Relaxed point defects in PdS (P42/m)

Each is one defect in a periodic cell, named by the atoms that it adds and removes. Nearby atoms may have rearranged, and its site needn't be the most stable one. Unless it was free, the lattice is the bulk crystal's, which may come from another functional.

One interstitial Au atom (AuPd32S32, charge +3), loosely relaxed in r2SCAN:
65
Lattice="6.4741 6.4741 -6.6358 6.4741 -6.4741 -6.6358 -6.4741 6.4741 -6.6358" pbc="T T T"
Pd 8.159 3.458 -16.588
Pd 3.234 6.488 -16.567
S 4.485 7.758 -15.068
S 2.017 5.23 -15.044
S 7.74 2.006 -14.817
S 5.222 4.496 -14.821
Pd 1.953 0.614 -13.272
Au 4.358 1.513 -13.271
Pd 9.493 1.703 -13.27
Pd 6.461 3.238 -13.27
Pd 3.46 4.832 -13.27
Pd 3.052 8.174 -13.271
Pd 0.056 9.798 -13.271
S 1.274 8.493 -11.77
S -1.223 11.046 -11.788
S 7.737 2.007 -11.724
S 1.079 2.066 -11.682
S -1.287 4.537 -11.746
S 5.22 4.497 -11.72
Pd 0.025 6.492 -11.667
S 8.519 -1.263 -11.464
Pd -0.074 0.082 -11.459
S 2.014 5.23 -11.497
S 4.482 7.759 -11.472
S 2.063 -1.147 -11.45
Pd 6.554 -0.018 -11.442
S 10.888 1.29 -11.444
S 4.646 1.231 -11.076
Pd -1.612 9.571 -10.085
Pd 1.766 3.441 -9.97
Pd 8.161 3.459 -9.954
Pd 3.236 6.487 -9.974
Pd 8.238 -3.033 -9.935
Pd -1.687 3.06 -9.948
Pd 3.243 0.005 -9.812
Pd 4.862 3.096 -9.821
S -1.826 7.704 -8.831
S -4.41 5.33 -8.455
Pd 0.082 6.454 -8.46
S 4.414 7.766 -8.46
S 1.943 -1.274 -8.398
S 2.047 5.211 -8.442
Pd -0.009 0.014 -8.311
S 4.518 1.293 -8.315
S 7.554 -4.407 -8.222
S 5.189 -1.938 -8.159
Pd 6.503 0.017 -8.233
S 1.257 1.997 -8.167
S -1.172 4.481 -8.178
S 7.752 2.019 -8.136
S 5.253 4.571 -8.118
Pd 6.415 -3.157 -6.634
Pd 3.406 -1.649 -6.634
Pd 3.022 1.689 -6.636
Pd 0.043 3.241 -6.635
Pd -2.928 4.81 -6.635
Pd 3.467 4.837 -6.635
S 1.255 1.997 -5.102
S -1.174 4.483 -5.093
S 4.515 1.293 -4.954
S 1.941 -1.273 -4.872
Pd -0.013 0.016 -4.949
Pd 3.244 0.004 -3.458
Pd -1.688 3.062 -3.322
Pd -0.075 0.083 -1.805

One interstitial Au atom (AuPd32S32, charge +1), loosely relaxed in r2SCAN:
65
Lattice="6.4741 6.4741 -6.6358 6.4741 -6.4741 -6.6358 -6.4741 6.4741 -6.6358" pbc="T T T"
Pd 8.165 3.459 -16.606
Pd 3.271 6.464 -16.57
S 2.001 5.228 -15.057
S 4.495 7.746 -15.067
S 7.755 1.982 -14.855
S 5.252 4.498 -14.785
Au 5.273 0.688 -13.271
Pd 9.492 1.635 -13.274
Pd 2.828 1.863 -13.275
Pd 6.519 3.237 -13.272
Pd 3.464 4.82 -13.275
Pd 3.045 8.142 -13.273
Pd 0.039 9.729 -13.273
S 5.248 4.499 -11.762
S 1.273 8.477 -11.762
S -1.207 10.994 -11.786
S 1.13 2.048 -11.74
S 7.752 1.981 -11.689
S -1.285 4.528 -11.742
Pd -0.005 0.025 -11.627
Pd 0.004 6.497 -11.619
S 2.008 -1.217 -11.483
S 10.941 1.245 -11.479
S 2.001 5.226 -11.492
S 4.493 7.745 -11.478
S 8.546 -1.285 -11.439
S 4.295 1.388 -11.296
Pd 6.574 -0.036 -11.217
Pd 8.153 -3.029 -9.951
Pd -1.683 3.036 -9.965
Pd 1.678 3.443 -9.961
Pd 3.269 6.463 -9.976
Pd -1.682 9.594 -10.013
Pd 3.178 0.013 -9.897
Pd 4.791 3.124 -9.897
Pd 8.169 3.459 -9.94
Pd 0.106 6.437 -8.684
S -2.175 7.859 -8.615
S 2.075 5.185 -8.472
S 1.968 -1.271 -8.413
S 4.475 1.292 -8.399
S -4.462 5.258 -8.428
S 4.47 7.718 -8.431
Pd 0.003 0.013 -8.284
Pd 6.478 0.026 -8.279
S 7.606 -4.423 -8.173
S 5.191 -1.946 -8.169
S 1.242 2.009 -8.152
S -1.197 4.492 -8.22
S 7.75 2.004 -8.148
S 5.27 4.521 -8.123
Pd 6.386 -3.184 -6.637
Pd 3.424 -1.646 -6.637
Pd 3.015 1.696 -6.638
Pd 0.021 3.277 -6.637
Pd -2.977 4.842 -6.635
Pd 3.477 4.819 -6.636
S 1.24 2.01 -5.123
S -1.199 4.491 -5.053
Pd 0.001 0.014 -4.985
S 1.965 -1.271 -4.863
S 4.473 1.29 -4.877
Pd 3.178 0.012 -3.379
Pd -1.688 3.037 -3.309
Pd -0.001 0.025 -1.645

One interstitial Au atom (AuPd32S32, charge +2, atomic moments summing to 0.9 μB), relaxed in r2SCAN:
65
Lattice="6.4741 6.4741 -6.6358 6.4741 -6.4741 -6.6358 -6.4741 6.4741 -6.6358" pbc="T T T"
Pd 6.381 6.551 -18.071
Pd 8.157 3.468 -16.588
Pd 3.231 6.488 -16.564
S 4.481 7.76 -15.064
S 2.015 5.224 -15.041
S 7.744 2.015 -14.816
S 5.23 4.494 -14.816
Pd 1.903 0.593 -13.272
Au 4.366 1.484 -13.27
Pd 9.495 1.705 -13.271
Pd 6.477 3.25 -13.269
Pd 3.462 4.825 -13.27
Pd 3.047 8.178 -13.27
Pd 0.061 9.798 -13.271
S 1.276 8.496 -11.766
S -1.22 11.04 -11.783
S 7.741 2.015 -11.724
S 1.065 2.057 -11.685
S -1.291 4.539 -11.741
S 5.227 4.495 -11.723
Pd 0.025 6.492 -11.674
S 8.531 -1.269 -11.464
S 2.065 -1.138 -11.451
S 2.012 5.222 -11.5
S 4.479 7.76 -11.475
Pd 6.574 -0.019 -11.425
S 10.882 1.294 -11.437
S 4.657 1.222 -11.08
Pd -1.599 9.563 -10.081
Pd 1.758 3.438 -9.968
Pd 8.159 3.467 -9.953
Pd 3.231 6.487 -9.978
Pd 8.229 -3.034 -9.936
Pd -1.686 3.064 -9.942
Pd 3.247 0.009 -9.811
Pd 4.87 3.09 -9.822
S -1.814 7.694 -8.824
S -4.406 5.337 -8.452
Pd 0.103 6.453 -8.478
Pd 6.383 6.55 -8.476
S 4.409 7.767 -8.467
S 1.941 -1.264 -8.399
S 2.06 5.204 -8.442
Pd -0.013 0.018 -8.307
S 4.517 1.294 -8.313
S 7.539 -4.415 -8.22
S 5.185 -1.936 -8.162
Pd 6.502 0.017 -8.23
S 1.254 2.002 -8.164
S -1.166 4.49 -8.18
S 7.752 2.022 -8.138
S 5.257 4.566 -8.122
Pd 6.382 -3.167 -6.633
Pd 3.403 -1.647 -6.633
Pd 3.022 1.703 -6.635
Pd 0.041 3.25 -6.633
Pd -2.917 4.807 -6.634
Pd 3.481 4.835 -6.635
S 1.252 2.002 -5.103
S -1.168 4.491 -5.088
Pd -0.015 0.019 -4.968
S 4.515 1.294 -4.955
S 1.939 -1.263 -4.869
Pd 3.248 0.008 -3.457
Pd -1.686 3.064 -3.327
